Relaxed structures from a DFT study of Pt on Al's site in GaAl7N8 (Cm)

They can include metastable forms and reference structures, such as a clean host or a free molecule. Learned potentials proposed many of the starting structures, and made any amorphous part.

A periodic cell (Al55Ga8N64Pt, charge -2, atomic moments summing to 0.8 μB), relaxed in r2SCAN:
128
Lattice="-10.0192 -6.2314 0.0014 10.0192 -6.2314 -0.0014 -0.0004 -6.2314 10.7936" pbc="T T T"
Ga -0.01 -12.464 0.016
N -1.903 -9.35 -0.001
Al 0.002 -9.346 0.008
Al -4.994 -6.232 0.001
Al 5.003 -6.234 0.002
Ga -5.028 -3.129 0.002
Al 0.019 -3.105 0.006
Ga 4.99 -3.107 0.006
Al -2.504 -10.9 0.916
N 0.604 -10.868 0.915
Al 2.505 -10.903 0.862
Al -7.496 -7.781 0.934
N -4.365 -7.753 0.906
Al -2.489 -7.79 0.903
N 0.624 -7.82 0.922
Al 2.526 -7.796 0.921
N 5.611 -7.765 0.921
Al 7.506 -7.799 0.908
N -4.327 -4.712 0.881
Al -2.46 -4.671 0.892
Al 2.528 -4.666 0.917
N 5.618 -4.706 0.919
N 0.625 -4.638 0.923
N 0.616 -1.587 0.924
N 3.33 -10.553 2.438
N -6.818 -7.983 2.594
Al -5.001 -10.905 2.71
N -1.899 -10.885 2.692
Al 0.047 -10.922 2.737
Al -5.02 -7.797 2.694
N -1.892 -7.784 2.695
Al 0.003 -7.776 2.698
N 3.108 -7.757 2.719
Al 5.006 -7.796 2.715
N 8.107 -7.82 2.683
Al -4.924 -4.656 2.672
N -1.883 -4.673 2.698
Al 0.016 -4.671 2.704
N 3.118 -4.711 2.712
Al 0.002 -1.583 2.708
Al -2.427 -12.466 3.603
Pt 2.393 -11.996 3.561
N -4.388 -9.355 3.609
Al 2.505 -9.386 3.608
Al -7.477 -9.338 3.581
Al -2.499 -9.347 3.592
N 0.593 -9.304 3.563
N 5.648 -9.336 3.617
Al 7.525 -9.348 3.599
N -4.358 -6.233 3.553
Al -2.477 -6.233 3.597
N 0.589 -6.223 3.603
Al 2.498 -6.235 3.599
N 5.664 -6.234 3.557
N 0.633 -3.133 3.567
N 0.283 -12.519 3.662
Ga -4.996 -12.463 5.386
N -1.948 -12.465 5.449
Al -0.031 -12.473 5.446
N -6.912 -9.366 5.404
Al 5.02 -9.352 5.397
Al -5.005 -9.341 5.392
N -1.956 -9.348 5.404
Ga -0.004 -9.348 5.394
N 3.127 -9.316 5.417
N 8.07 -9.348 5.405
Ga -5.043 -6.239 5.376
N -1.892 -6.233 5.403
Al 0.011 -6.233 5.401
N 3.061 -6.229 5.4
Ga 0.001 -3.115 5.394
N 3.085 -12.503 5.589
Al 2.492 -14.052 6.308
Al -2.517 -14.025 6.317
N 0.599 -14.006 6.346
Al -7.507 -10.908 6.3
N -4.405 -10.867 6.326
Al -2.516 -10.903 6.316
N 0.588 -10.93 6.341
Al 2.487 -10.904 6.252
N 5.632 -10.877 6.318
Al 7.514 -10.911 6.299
N -4.384 -7.826 6.322
Al -2.504 -7.787 6.302
N 0.615 -7.753 6.329
Al 2.513 -7.786 6.302
N 5.617 -7.824 6.328
N 0.616 -4.709 6.327
N -1.907 -14.023 8.111
Al -0.008 -14.026 8.111
N 3.106 -14.042 8.106
N -6.912 -10.907 8.095
Al -5.012 -10.901 8.099
N -1.904 -10.906 8.11
Al -0.003 -10.902 8.108
N 3.097 -10.889 8.088
Al 4.991 -10.906 8.084
N 8.116 -10.911 8.098
Al -5.02 -7.793 8.089
N -1.902 -7.784 8.101
Al -0.001 -7.785 8.102
N 3.109 -7.787 8.095
Al 5.007 -7.795 8.1
Al -0.004 -4.678 8.1
Al -2.5 -15.584 9
N 0.58 -15.584 8.997
Al 2.486 -15.579 8.973
Al -7.501 -12.466 8.994
N -4.417 -12.464 8.986
Al -2.516 -12.463 8.994
N 0.627 -12.464 8.953
Al 2.529 -12.461 8.977
N 5.592 -12.464 8.991
Al 7.495 -12.463 8.989
N 5.628 -9.354 8.954
N -4.384 -9.344 8.953
Al -2.493 -9.346 8.999
N 0.586 -9.343 8.995
Al 2.494 -9.348 8.976
N 0.618 -6.231 8.963
N 3.043 -15.559 10.737
N -6.898 -12.465 10.773
N -1.93 -12.468 10.783
Ga 0.019 -12.463 10.792
N 3.1 -12.46 10.791
N 8.048 -12.465 10.79
N 3.041 -9.352 10.758
N -1.887 -9.339 10.789

A periodic cell (Al55Ga8N64Pt, charge -2, atomic moments summing to 0.8 μB), relaxed in r2SCAN:
128
Lattice="-10.0192 -6.2314 0.0014 10.0192 -6.2314 -0.0014 -0.0004 -6.2314 10.7936" pbc="T T T"
Ga -0.002 -12.462 0.02
Ga 4.993 -9.357 0.005
Ga -5.02 -9.331 0.005
Al 0.015 -9.344 -0.001
Al -4.993 -6.227 0.011
Al 0.017 -3.113 0.008
Al -2.521 -10.889 0.892
N 0.612 -10.863 0.913
Al 2.52 -10.9 0.928
Al -7.494 -7.772 0.931
N -4.344 -7.751 0.903
Al -2.468 -7.788 0.9
N 0.632 -7.819 0.922
Al 2.535 -7.791 0.916
N 5.614 -7.756 0.912
Al 7.505 -7.799 0.901
N -4.355 -4.706 0.908
Al -2.48 -4.669 0.903
Al 2.536 -4.663 0.922
N 5.609 -4.7 0.91
N 0.634 -4.64 0.923
N 0.619 -1.593 0.927
N 3.218 -10.7 2.579
N -6.742 -7.968 2.595
Al -4.983 -10.898 2.716
Al 5.01 -10.898 2.695
N -1.949 -10.834 2.657
Al -0.038 -10.845 2.678
Al -4.945 -7.786 2.7
N -1.874 -7.78 2.699
Al 0.023 -7.784 2.703
Al 5.038 -7.782 2.712
N 8.089 -7.84 2.67
N 3.131 -7.742 2.71
N -1.879 -4.676 2.696
Al 0.013 -4.684 2.7
N 3.127 -4.679 2.717
Al -0.011 -1.579 2.717
Pt 2.11 -12.688 3.639
Al -2.351 -12.452 3.598
N 0.033 -12.407 3.603
Al 2.546 -9.355 3.575
Al 7.512 -9.356 3.593
Al -7.499 -9.299 3.604
N -4.379 -9.344 3.621
Al -2.504 -9.331 3.599
N 0.635 -9.327 3.559
N 5.631 -9.343 3.612
N -4.336 -6.221 3.554
Al -2.462 -6.225 3.596
N 0.605 -6.233 3.601
Al 2.514 -6.215 3.598
N 5.694 -6.225 3.556
N 0.61 -3.152 3.562
Ga -4.979 -12.461 5.379
Al -0.035 -12.468 5.433
N -6.899 -9.364 5.41
N -1.937 -9.351 5.402
Ga 0.015 -9.359 5.389
Al 5.021 -9.357 5.393
Ga -10.014 -9.345 5.396
Al -4.998 -9.338 5.4
N 3.115 -9.342 5.397
N 8.072 -9.345 5.401
Ga -4.979 -6.235 5.378
N -1.877 -6.231 5.404
Al 0.027 -6.233 5.4
N 3.073 -6.233 5.4
N -1.957 -12.462 5.473
N 3.168 -12.473 5.544
Al -2.519 -14.025 6.319
N 0.594 -13.996 6.347
Al 2.495 -14.019 6.258
Al -7.496 -10.906 6.302
N -4.403 -10.865 6.331
Al -2.516 -10.9 6.32
N 0.618 -10.94 6.334
Al 2.517 -10.915 6.272
N 5.655 -10.867 6.324
Al 7.534 -10.906 6.302
N -4.355 -7.83 6.326
Al -2.479 -7.79 6.305
N 0.627 -7.761 6.324
Al 2.525 -7.795 6.297
N 5.612 -7.829 6.327
N 0.625 -4.709 6.327
Al -5.006 -14.023 8.102
N -1.903 -14.021 8.112
Al -0.004 -14.022 8.11
N 3.106 -14.035 8.087
Al -10.008 -10.909 8.103
N -6.905 -10.907 8.099
Al -5.007 -10.899 8.104
N -1.894 -10.902 8.11
Al 0.007 -10.905 8.103
N 3.112 -10.89 8.095
Al 5.009 -10.904 8.086
N 8.13 -10.91 8.101
Al -5.015 -7.791 8.083
N -1.884 -7.784 8.104
Al 0.016 -7.787 8.101
N 3.115 -7.789 8.097
Al -2.491 -15.579 8.996
N 0.591 -15.58 8.993
Al 2.497 -15.575 8.975
Al -7.492 -12.462 9.003
N -4.412 -12.461 8.994
Al -2.509 -12.46 8.994
N 0.635 -12.463 8.955
Al 2.536 -12.465 8.978
N 5.604 -12.464 8.985
Al 7.508 -12.464 8.989
N 5.635 -9.351 8.956
N -4.382 -9.341 8.958
Al -2.488 -9.344 8.998
N 0.595 -9.347 8.997
Al 2.5 -9.347 8.984
N 0.628 -6.232 8.967
N -1.892 -15.575 10.783
N 3.045 -15.567 10.755
N -6.899 -12.457 10.79
N -1.929 -12.458 10.785
Ga 0.022 -12.459 10.792
N 3.106 -12.457 10.79
Al 5.007 -12.461 10.787
N 8.056 -12.462 10.79
N -1.89 -9.344 10.788
N 3.05 -9.342 10.771

A periodic cell (Al27Ga4N32Pt, charge +3), relaxed in HSE06:
64
Lattice="-5.0094 -6.2314 -5.3961 5.0094 -6.2314 5.3961 -5.0098 -6.2314 5.3975" pbc="T T T"
Al -5.032 -7.858 -2.733
N -4.396 -9.352 -1.83
Al -7.514 -9.348 -1.795
N -4.391 -6.23 -1.797
Pt -2.424 -6.23 -1.813
Al -2.533 -9.439 -1.748
N -6.915 -12.461 0.003
N -1.905 -9.351 0.007
N -6.964 -9.345 0.006
Ga -5.024 -9.35 0.003
N -1.939 -6.231 0.025
N -1.905 -3.109 0.007
Al -7.558 -10.907 0.808
N -4.398 -10.931 0.917
Al -2.499 -10.918 0.904
N 0.601 -10.877 0.915
N -4.404 -7.766 0.926
N 0.61 -7.823 0.925
N 0.61 -4.637 0.924
N 0.601 -1.583 0.915
Al -2.543 -7.878 0.957
Al -2.543 -4.583 0.957
N -6.893 -14.054 2.687
Al -4.896 -14.04 2.694
N -1.899 -14.016 2.71
N -6.893 -10.869 2.687
Al -4.896 -10.883 2.694
N -1.899 -10.907 2.71
Al -0.023 -10.834 2.663
Al -5.004 -7.782 2.717
N -1.897 -7.788 2.701
Al 0.001 -7.775 2.705
N -1.899 -4.673 2.701
Al 0 -4.685 2.705
N -4.411 -15.581 3.601
N -4.416 -12.462 3.566
Al -2.487 -12.462 3.604
N -4.411 -9.342 3.602
Al -2.505 -9.343 3.601
N 0.613 -9.34 3.566
Al 2.476 -9.252 3.648
N -4.387 -6.23 3.565
Al -2.498 -6.231 3.587
N 0.591 -6.229 3.598
Al 2.488 -6.231 3.595
Al -5.007 -15.573 5.395
Ga -4.904 -12.462 5.428
N -1.902 -12.462 5.4
Al -5.007 -9.35 5.395
N -1.955 -9.347 5.402
Ga -0.015 -9.342 5.399
Al 0.01 -6.231 5.394
N 3.047 -6.229 5.39
Ga 4.985 -6.23 5.381
Al -0.021 -12.461 5.483
Al -2.548 -7.784 6.203
Al -2.501 -14.024 6.307
Al -2.501 -10.899 6.307
N 0.605 -10.925 6.322
N 0.612 -7.761 6.313
Al 2.511 -7.773 6.299
N -1.895 -14.017 8.093
N -1.896 -10.906 8.093
Al 0.004 -10.91 8.112

A periodic cell (Al27Ga4N32Pt, charge +2, net moment 1 μB), relaxed in HSE06:
64
Lattice="-5.0094 -6.2314 -5.3961 5.0094 -6.2314 5.3961 -5.0098 -6.2314 5.3975" pbc="T T T"
Al -5.024 -7.829 -2.725
Al -2.521 -9.393 -1.776
N -4.393 -9.339 -1.835
N -4.411 -6.228 -1.769
Pt -2.413 -6.225 -1.757
N -6.97 -9.338 -0.006
Ga -5.027 -9.347 -0.004
N -1.91 -9.338 0
N -1.91 -3.121 -0.001
N -1.963 -6.233 0.153
Al -7.551 -10.909 0.812
N -4.389 -10.931 0.903
Al -2.496 -10.912 0.892
N 0.596 -10.876 0.909
N -4.417 -7.769 0.932
N 0.608 -7.823 0.926
N 0.607 -4.635 0.926
N 0.595 -1.582 0.91
Al -2.546 -7.86 0.969
Al -2.546 -4.6 0.968
N -6.889 -14.054 2.616
N -6.888 -10.862 2.61
Al -4.937 -14.032 2.674
N -1.904 -14.009 2.701
Al -4.937 -10.886 2.672
N -1.903 -10.911 2.702
Al -0.014 -10.859 2.671
Al -5.014 -7.785 2.716
N -1.901 -7.803 2.719
Al -0.003 -7.786 2.706
N -1.902 -4.655 2.718
Al -0.003 -4.672 2.707
N -4.422 -15.57 3.595
Al -2.514 -15.567 3.598
N -4.446 -12.459 3.571
Al -2.505 -12.46 3.603
Al -2.514 -9.353 3.6
N 0.617 -9.35 3.561
N -4.422 -9.35 3.596
Al 2.49 -9.294 3.617
N -4.39 -6.228 3.557
Al -2.497 -6.229 3.582
N 0.586 -6.229 3.588
Al 2.484 -6.228 3.589
Al -5.012 -15.568 5.394
Ga -4.959 -12.461 5.445
N -1.913 -12.46 5.399
Al -5.012 -9.352 5.393
N -1.961 -9.35 5.393
Ga -0.018 -9.342 5.392
N -1.904 -6.228 5.379
Al 0.007 -6.229 5.385
N 3.049 -6.229 5.382
Ga 4.987 -6.229 5.377
Al -0.022 -12.461 5.474
Al -2.542 -7.778 6.21
Al -2.506 -14.022 6.305
Al -2.506 -10.898 6.306
N 0.593 -10.92 6.328
N 0.619 -7.758 6.3
Al 2.512 -7.778 6.287
N -1.902 -14.017 8.094
N -1.903 -10.901 8.095
Al -0.005 -10.904 8.112

A periodic cell (Al27Ga4N32Pt, charge +1, net moment 2 μB), relaxed in HSE06:
64
Lattice="-5.0094 -6.2314 -5.3961 5.0094 -6.2314 5.3961 -5.0098 -6.2314 5.3975" pbc="T T T"
Al -5.015 -7.827 -2.714
Al -2.503 -9.395 -1.786
N -4.388 -9.348 -1.832
N -4.445 -6.23 -1.78
Pt -2.443 -6.231 -1.783
N -6.91 -12.461 0.001
N -6.963 -9.33 -0.013
Ga -5.02 -9.347 -0.002
N -1.901 -9.346 0.005
Ga 0.03 -6.23 0.04
N -1.901 -3.114 0.005
N -1.946 -6.23 0.171
Al -7.528 -10.895 0.848
N -4.383 -10.932 0.909
Al -2.493 -10.91 0.898
N 0.607 -10.875 0.916
N -4.408 -7.767 0.932
N 0.616 -7.822 0.927
N 0.616 -4.638 0.927
N 0.607 -1.585 0.916
Al -2.527 -7.841 0.951
Al -2.527 -4.619 0.951
N -6.873 -14.162 2.608
N -6.873 -10.761 2.608
Al -4.969 -14.05 2.677
N -1.901 -14.011 2.702
Al -4.969 -10.873 2.678
N -1.901 -10.912 2.702
Al -0.005 -10.865 2.682
Al -5.01 -7.783 2.716
N -1.896 -7.803 2.72
Al 0.001 -7.787 2.707
N -1.896 -4.657 2.72
Al 0.001 -4.673 2.707
N -4.409 -15.58 3.601
Al -2.508 -15.569 3.597
N -4.455 -12.462 3.562
Al -2.511 -12.461 3.601
Al -2.508 -9.354 3.597
N -4.409 -9.343 3.601
N 0.622 -9.344 3.564
Al 2.506 -9.297 3.61
N -4.38 -6.23 3.564
Al -2.486 -6.23 3.593
N 0.588 -6.23 3.595
Al 2.491 -6.23 3.595
Al -5.004 -15.572 5.397
N -1.912 -12.462 5.397
Al -5.004 -9.351 5.397
N -1.954 -9.361 5.383
Ga -0.011 -9.345 5.394
Al 0.009 -6.23 5.396
N 3.058 -6.23 5.391
Ga 5.001 -6.23 5.388
Al -0.014 -12.462 5.458
Al -2.519 -7.797 6.244
Al -2.498 -14.02 6.31
Al -2.498 -10.903 6.31
N 0.601 -10.925 6.328
N 0.626 -7.76 6.305
Al 2.517 -7.782 6.294
N -1.897 -13.998 8.101
N -1.897 -10.925 8.101
Al 0 -10.909 8.113

A periodic cell (Al27Ga4N32Pt, net moment 3 μB), relaxed in HSE06:
64
Lattice="-5.0094 -6.2314 -5.3961 5.0094 -6.2314 5.3961 -5.0098 -6.2314 5.3975" pbc="T T T"
Al -5.042 -7.813 -2.708
Al -2.491 -9.374 -1.793
N -4.385 -9.342 -1.836
N -4.647 -6.23 -1.791
Pt -2.55 -6.23 -1.82
N -6.91 -12.462 0.005
Al -5.002 -12.462 0.001
Ga 0 -12.462 0.001
N -6.959 -9.331 -0.012
Ga -5.015 -9.342 -0.003
N -1.899 -9.345 0.004
N -1.899 -3.115 0.004
N -1.888 -6.23 0.165
Al -7.515 -10.894 0.877
N -4.385 -10.932 0.903
Al -2.501 -10.902 0.895
N 0.611 -10.874 0.923
N -4.4 -7.759 0.929
Al -2.506 -7.813 0.933
N 0.621 -7.829 0.931
Al -2.506 -4.647 0.933
N 0.621 -4.631 0.931
N 0.611 -1.586 0.923
N -6.834 -14.168 2.614
N -6.834 -10.755 2.614
Al -4.959 -14.032 2.692
N -1.927 -14.036 2.689
Al -4.959 -10.891 2.693
N -1.927 -10.887 2.689
Al -0.033 -10.878 2.688
Al -5.005 -7.784 2.713
N -1.894 -7.799 2.721
Al 0.004 -7.79 2.705
N -1.894 -4.661 2.721
Al 0.004 -4.67 2.705
N -4.405 -15.588 3.607
Al -2.513 -15.578 3.597
N -4.382 -12.462 3.562
Al -2.469 -12.462 3.599
N -4.405 -9.335 3.607
Al -2.513 -9.345 3.597
N 0.625 -9.349 3.56
Al 2.519 -9.317 3.603
N -4.378 -6.23 3.567
Al -2.482 -6.23 3.596
N 0.592 -6.23 3.596
Al 2.496 -6.23 3.597
Al -5.002 -15.575 5.4
Ga -4.972 -12.462 5.412
N -1.932 -12.462 5.422
Al -0.034 -12.462 5.437
N -1.95 -9.361 5.384
Al -5.002 -9.348 5.4
Ga -0.006 -9.349 5.394
N 3.062 -6.23 5.395
Al -2.503 -14.022 6.315
Al -2.502 -10.901 6.315
N 0.61 -10.933 6.325
Al -2.506 -7.797 6.273
N 0.624 -7.76 6.3
Al 2.509 -7.789 6.291
N -1.894 -13.999 8.106
N -1.894 -10.924 8.106
Al 0.004 -10.908 8.109

A periodic cell (Al27Ga4N32Pt, charge -1, net moment 2 μB), relaxed in HSE06:
64
Lattice="-5.0094 -6.2314 -5.3961 5.0094 -6.2314 5.3961 -5.0098 -6.2314 5.3975" pbc="T T T"
Al -5.056 -7.819 -2.703
Al -7.523 -9.358 -1.801
N -4.379 -9.344 -1.838
Al -2.47 -9.323 -1.805
N -4.883 -6.231 -1.762
Pt -2.787 -6.23 -1.849
Al -2.47 -3.137 -1.805
Ga -10.007 -12.462 0.011
N -1.936 -12.462 0
N -6.957 -9.334 -0.011
Ga -5.011 -9.342 -0.001
N -1.893 -9.341 -0.001
N -1.893 -3.119 -0.001
N -1.874 -6.23 0.121
Al -7.49 -10.905 0.912
N -4.374 -10.934 0.891
Al -2.499 -10.893 0.885
N 0.62 -10.872 0.93
N -4.398 -7.759 0.938
Al -2.495 -7.788 0.904
N 0.618 -7.832 0.931
Al -2.495 -4.672 0.905
N 0.618 -4.628 0.93
N 0.62 -1.588 0.93
N -6.777 -14.139 2.617
N -6.776 -10.784 2.617
N -1.94 -14.068 2.672
Al -4.939 -14.011 2.699
Al -4.938 -10.912 2.699
N -1.94 -10.855 2.672
Al -0.047 -10.873 2.693
Al -5.006 -7.792 2.718
N -1.891 -7.791 2.711
Al 0.007 -7.789 2.701
N -1.891 -4.669 2.712
Al 0.006 -4.671 2.701
N -4.397 -15.592 3.613
N -4.31 -12.462 3.562
Al -2.381 -12.461 3.607
N -4.397 -9.332 3.613
Al -2.514 -9.333 3.596
N 0.631 -9.348 3.558
N -4.379 -6.23 3.569
Al -2.481 -6.23 3.593
N 0.599 -6.23 3.591
Al 2.504 -6.23 3.597
Al -4.997 -15.575 5.401
Ga -4.978 -12.461 5.377
N -1.947 -9.357 5.386
Ga -0.001 -9.35 5.395
Al -4.997 -9.348 5.401
N -1.895 -6.23 5.391
Al 0.011 -6.23 5.393
N -1.956 -12.462 5.471
Al -0.06 -12.462 5.463
Al -2.512 -14.029 6.327
Al -2.511 -10.894 6.327
N 0.612 -10.932 6.334
Al -2.481 -7.787 6.307
N 0.635 -7.757 6.287
Al 2.51 -7.798 6.282
N -1.895 -14.01 8.117
N -1.895 -10.913 8.117
Al 0.003 -10.9 8.114

A periodic cell (Al27Ga4N32Pt, charge -2, net moment 1 μB), relaxed in HSE06:
64
Lattice="-5.0094 -6.2314 -5.3961 5.0094 -6.2314 5.3961 -5.0098 -6.2314 5.3975" pbc="T T T"
Al -5.027 -7.802 -2.711
Pt -2.864 -6.23 -2.052
N -4.378 -9.345 -1.839
Al -2.47 -9.304 -1.804
Al -2.47 -3.156 -1.803
N -4.927 -6.23 -1.736
Ga -10.01 -12.462 0.003
N -6.961 -9.342 -0.001
Ga -5.018 -9.346 0.001
N -1.897 -9.333 0
N -1.897 -3.127 0
N -1.864 -6.23 0.224
Al -7.513 -10.938 0.939
N -4.362 -10.939 0.885
Al -2.488 -10.889 0.887
N 0.594 -10.857 0.897
N -4.401 -7.769 0.948
Al -2.49 -7.773 0.913
N 0.625 -7.835 0.932
Al -2.49 -4.687 0.913
N 0.625 -4.625 0.932
N 0.594 -1.604 0.897
N -6.75 -14.164 2.599
N -6.75 -10.759 2.599
N -1.93 -14.071 2.67
Al -4.931 -14.004 2.696
Al -4.93 -10.919 2.696
N -1.93 -10.852 2.67
Al -0.018 -10.89 2.685
Al -5.007 -7.8 2.722
N -1.894 -7.809 2.732
Al -0.001 -7.793 2.696
N -1.894 -4.652 2.732
Al -0.001 -4.667 2.696
N -4.392 -15.584 3.611
Al -2.509 -15.582 3.608
N -4.295 -12.462 3.57
Al -2.345 -12.462 3.615
N -4.392 -9.339 3.611
Al -2.508 -9.341 3.608
N 0.631 -9.347 3.557
N -4.378 -6.23 3.56
Al -2.475 -6.23 3.585
N 0.597 -6.23 3.585
Al 2.5 -6.23 3.599
Al -5.005 -15.561 5.392
Ga -5.015 -12.462 5.384
Al -5.005 -9.363 5.392
N -1.952 -9.349 5.396
Ga -0.008 -9.345 5.397
N -1.889 -6.23 5.375
Al 0.011 -6.23 5.389
N 3.071 -6.23 5.394
N -1.949 -12.461 5.492
Al -0.042 -12.462 5.477
Al -2.509 -14.035 6.334
Al -2.509 -10.888 6.334
N 0.608 -10.923 6.345
Al -2.504 -7.754 6.335
N 0.648 -7.752 6.282
Al 2.521 -7.803 6.283
N -1.895 -14.011 8.129
N -1.895 -10.912 8.129
Al 0.002 -10.892 8.118

A periodic cell (Al27Ga4N32Pt, charge -3), relaxed in HSE06:
64
Lattice="-5.0094 -6.2314 -5.3961 5.0094 -6.2314 5.3961 -5.0098 -6.2314 5.3975" pbc="T T T"
Ga -5.005 -6.242 -5.385
Al -4.928 -7.778 -2.671
Pt -2.874 -6.592 -2.038
Al -7.485 -9.356 -1.785
N -4.429 -9.419 -1.823
Al -2.516 -9.262 -1.79
Al -2.483 -3.151 -1.801
N -4.943 -6.151 -1.717
N -1.942 -12.461 0.005
Ga -5.033 -9.364 0.012
N -1.895 -9.351 0.011
N -6.97 -9.346 0.008
Al -0.01 -3.153 -0.01
N -1.908 -3.138 0.004
N -1.866 -6.227 0.219
N -4.378 -10.956 0.9
Al -2.505 -10.895 0.894
N 0.598 -10.875 0.92
Al -2.508 -7.775 0.882
N 0.618 -7.846 0.936
Al -2.503 -4.693 0.913
N 0.618 -4.643 0.932
N 0.563 -1.632 0.868
Al -7.51 -10.944 0.965
N -4.419 -7.776 0.956
N -6.638 -14.3 2.539
N -6.788 -10.711 2.605
N -1.896 -14.071 2.682
Al -4.87 -14.027 2.698
Al -4.989 -10.929 2.704
Al -0.028 -10.87 2.702
N -1.942 -10.842 2.665
Al -5.027 -7.809 2.73
N -1.914 -7.811 2.722
Al -0.02 -7.801 2.697
N -1.909 -4.672 2.728
Al -0.023 -4.7 2.693
N -4.354 -15.604 3.632
N -4.282 -12.464 3.57
Al -2.305 -12.458 3.619
N -4.407 -9.351 3.609
Al -2.528 -9.344 3.605
N 0.619 -9.336 3.569
N 0.581 -6.251 3.591
N -4.393 -6.234 3.565
Al -2.492 -6.24 3.591
Al 2.486 -6.224 3.608
Al -5.001 -15.58 5.398
Ga -5.019 -12.474 5.374
N -1.968 -9.355 5.387
Ga -0.025 -9.342 5.41
N -1.896 -6.238 5.379
Al 0.005 -6.247 5.399
N -1.954 -12.467 5.508
Al -0.041 -12.455 5.478
Al -2.513 -14.04 6.346
Al -2.513 -10.888 6.348
N 0.682 -7.76 6.277
Al 2.553 -7.809 6.296
N 0.599 -10.919 6.36
Al -2.531 -7.748 6.374
N -1.912 -13.996 8.144
N -1.916 -10.916 8.147
Al -0.018 -10.885 8.133

A periodic cell (Al27Ga4N32Pt, charge +3), relaxed in DD-RSH-CAM:
64
Lattice="-5.0094 -6.2314 -5.3961 5.0094 -6.2314 5.3961 -5.0098 -6.2314 5.3975" pbc="T T T"
Al -5.032 -7.864 -2.737
N -4.395 -9.353 -1.832
Al -7.515 -9.348 -1.794
N -4.395 -6.231 -1.799
Pt -2.436 -6.23 -1.809
Al -2.534 -9.44 -1.747
Ga -5.023 -9.351 0.004
N -1.906 -9.353 0.008
N -6.965 -9.347 0.007
N -1.939 -6.231 0.023
N -1.907 -3.108 0.008
Al -7.559 -10.908 0.805
N -4.398 -10.933 0.919
Al -2.5 -10.92 0.904
N 0.601 -10.874 0.915
N -4.404 -7.765 0.927
N 0.61 -7.824 0.925
N 0.611 -4.636 0.925
N 0.602 -1.586 0.915
Al -2.544 -7.879 0.957
Al -2.543 -4.582 0.957
N -6.895 -14.047 2.69
Al -4.894 -14.035 2.695
N -1.897 -14.017 2.709
N -6.894 -10.876 2.69
Al -4.894 -10.888 2.695
N -1.896 -10.907 2.71
Al -0.022 -10.828 2.66
Al -5.004 -7.782 2.717
N -1.897 -7.789 2.699
Al 0.001 -7.774 2.704
N -1.899 -4.672 2.7
Al -0.001 -4.685 2.703
N -4.412 -15.579 3.6
N -4.409 -12.462 3.565
Al -2.481 -12.462 3.604
N -4.412 -9.345 3.6
Al -2.506 -9.343 3.601
N 0.615 -9.339 3.564
Al 2.476 -9.251 3.649
N -4.388 -6.229 3.562
Al -2.499 -6.231 3.583
N 0.59 -6.229 3.598
Al 2.487 -6.231 3.596
Al -5.006 -15.572 5.395
Ga -4.897 -12.462 5.424
N -1.902 -12.462 5.403
Al -5.007 -9.351 5.395
N -1.956 -9.345 5.402
Ga -0.014 -9.341 5.4
N -1.907 -6.229 5.396
Al 0.01 -6.231 5.395
N 3.046 -6.229 5.39
Ga 4.985 -6.23 5.381
Al -0.021 -12.461 5.489
Al -2.55 -7.783 6.201
Al -2.502 -14.027 6.308
Al -2.502 -10.896 6.308
N 0.606 -10.926 6.324
N 0.612 -7.759 6.316
Al 2.509 -7.771 6.299
N -1.894 -14.018 8.094
N -1.896 -10.905 8.094
Al 0.003 -10.909 8.113

A periodic cell (Al27Ga4N32Pt, charge +2, net moment 1 μB), relaxed in DD-RSH-CAM:
64
Lattice="-5.0094 -6.2314 -5.3961 5.0094 -6.2314 5.3961 -5.0098 -6.2314 5.3975" pbc="T T T"
Al -5.024 -7.834 -2.729
Al -2.522 -9.396 -1.774
N -4.392 -9.34 -1.837
N -4.41 -6.228 -1.778
Pt -2.421 -6.223 -1.764
N -6.971 -9.339 -0.006
Ga -5.026 -9.347 -0.003
N -1.911 -9.339 0.001
N -1.912 -3.121 0
N -1.959 -6.235 0.157
Al -7.552 -10.908 0.811
N -4.39 -10.933 0.906
Al -2.499 -10.913 0.893
N 0.596 -10.873 0.907
N -4.415 -7.768 0.933
N 0.611 -7.825 0.928
N 0.609 -4.634 0.928
N 0.596 -1.585 0.909
Al -2.544 -7.858 0.969
Al -2.544 -4.604 0.968
N -6.893 -14.051 2.621
N -6.892 -10.863 2.611
Al -4.936 -14.03 2.676
N -1.903 -14.01 2.701
Al -4.937 -10.888 2.674
N -1.902 -10.91 2.702
Al -0.014 -10.854 2.666
Al -5.013 -7.784 2.715
N -1.901 -7.804 2.719
Al -0.003 -7.786 2.706
N -1.902 -4.655 2.718
Al -0.003 -4.672 2.706
N -4.423 -15.569 3.594
Al -2.515 -15.567 3.598
N -4.444 -12.459 3.569
Al -2.502 -12.46 3.602
N -4.423 -9.351 3.595
Al -2.515 -9.352 3.601
N 0.618 -9.349 3.559
Al 2.489 -9.29 3.618
N -4.39 -6.228 3.555
Al -2.497 -6.23 3.581
N 0.585 -6.229 3.588
Al 2.483 -6.228 3.589
Al -5.012 -15.567 5.394
Ga -4.956 -12.461 5.445
N -1.911 -12.46 5.399
Al -5.012 -9.354 5.394
N -1.962 -9.348 5.395
Ga -0.016 -9.342 5.393
N -1.907 -6.228 5.379
Al 0.006 -6.229 5.386
N 3.047 -6.229 5.383
Ga 4.987 -6.229 5.377
Al -0.019 -12.461 5.475
Al -2.543 -7.778 6.211
Al -2.505 -14.024 6.306
Al -2.506 -10.896 6.306
N 0.595 -10.922 6.328
N 0.617 -7.756 6.303
Al 2.51 -7.777 6.288
N -1.902 -14.016 8.095
N -1.902 -10.901 8.095
Al -0.004 -10.905 8.111
